Computed properties of Ti4Ga2Sn5Ge (Cm)

Ti4Ga2Sn5Ge was built from Ti2GaGe3 (Amm2; itself a constructed crystal) by replacing 83.3% of the Ge by Sn in an ordered pattern.

How was it computed?
r2SCAN: meta-GGA DFT (VASP), gave the structure
PBEsol: plane-wave DFT (GPAW), relaxed for itself
MACE-MPA-0: machine-learned potential, relaxed for itself

Computing times, on virtual CPUs of a shared Intel Xeon server
Method | k-points | One run
r2SCAN (VASP) | 6×6×5 | not given
r2SCAN (GPAW) | 6×6×5 | 6.7 min on 8 CPUs
PBEsol (GPAW) | 6×6×5 | 2.1 min on 8 CPUs
MACE-MPA-0 | n/a | under 1 s on 1 CPU
One run is the wall time to compute the 12-atom cell from scratch, at fixed geometry with those k-points, plus any analysis of its bands, orbitals and charges, which differs between methods.

The density of states is a broadened average over interpolated bands, and can be 20% or more from the value at the Fermi level itself.

Where are the atoms?
data_Ti4Ga2Sn5Ge
_symmetry_space_group_name_H-M 'Cm'
_symmetry_Int_Tables_number 8
_cell_length_a 7.741
_cell_length_b 7.933
_cell_length_c 7.727
_cell_angle_alpha 90
_cell_angle_beta 104.53
_cell_angle_gamma 90
loop_
_atom_site_label
_atom_site_fract_x
_atom_site_fract_y
_atom_site_fract_z
Ti1 0.2508 0.2501 0.0027
Ti2 0.6455 0 0.5932
Ti3 0.1518 0 0.5961
Ga1 0.0756 0.2525 0.3025
Sn1 0.4165 0.2558 0.6659
Ge1 0.9845 0 0.938
Sn2 0.4853 0 0.9412
Sn3 0.8275 0 0.2955
Sn4 0.3203 0 0.2958

What does the calculation predict?
Property | Method and value
Formation energy (eV/atom) | r2SCAN gives −0.245, PBEsol gives −0.341, MACE-MPA-0 gives −0.259
Volume per atom (Å³) | r2SCAN gives 19.14, PBEsol gives 18.62, MACE-MPA-0 gives 18.93
Bulk modulus (GPa) | MACE-MPA-0 gives 101
Density of states within 0.4 eV of E_F (states/eV per atom) | r2SCAN gives 0.41, PBEsol gives 0.43

It has no band gap in r2SCAN, and the states at the Fermi level are mainly Ti d.

What is known of its stability?
At 0 K, MACE-MPA-0 finds no imaginary vibration in a supercell of 48 atoms. Its r2SCAN energy of mixing from Ti2GaGe3 and Ti2GaSn3 in the Amm2 structure is +22 meV/atom.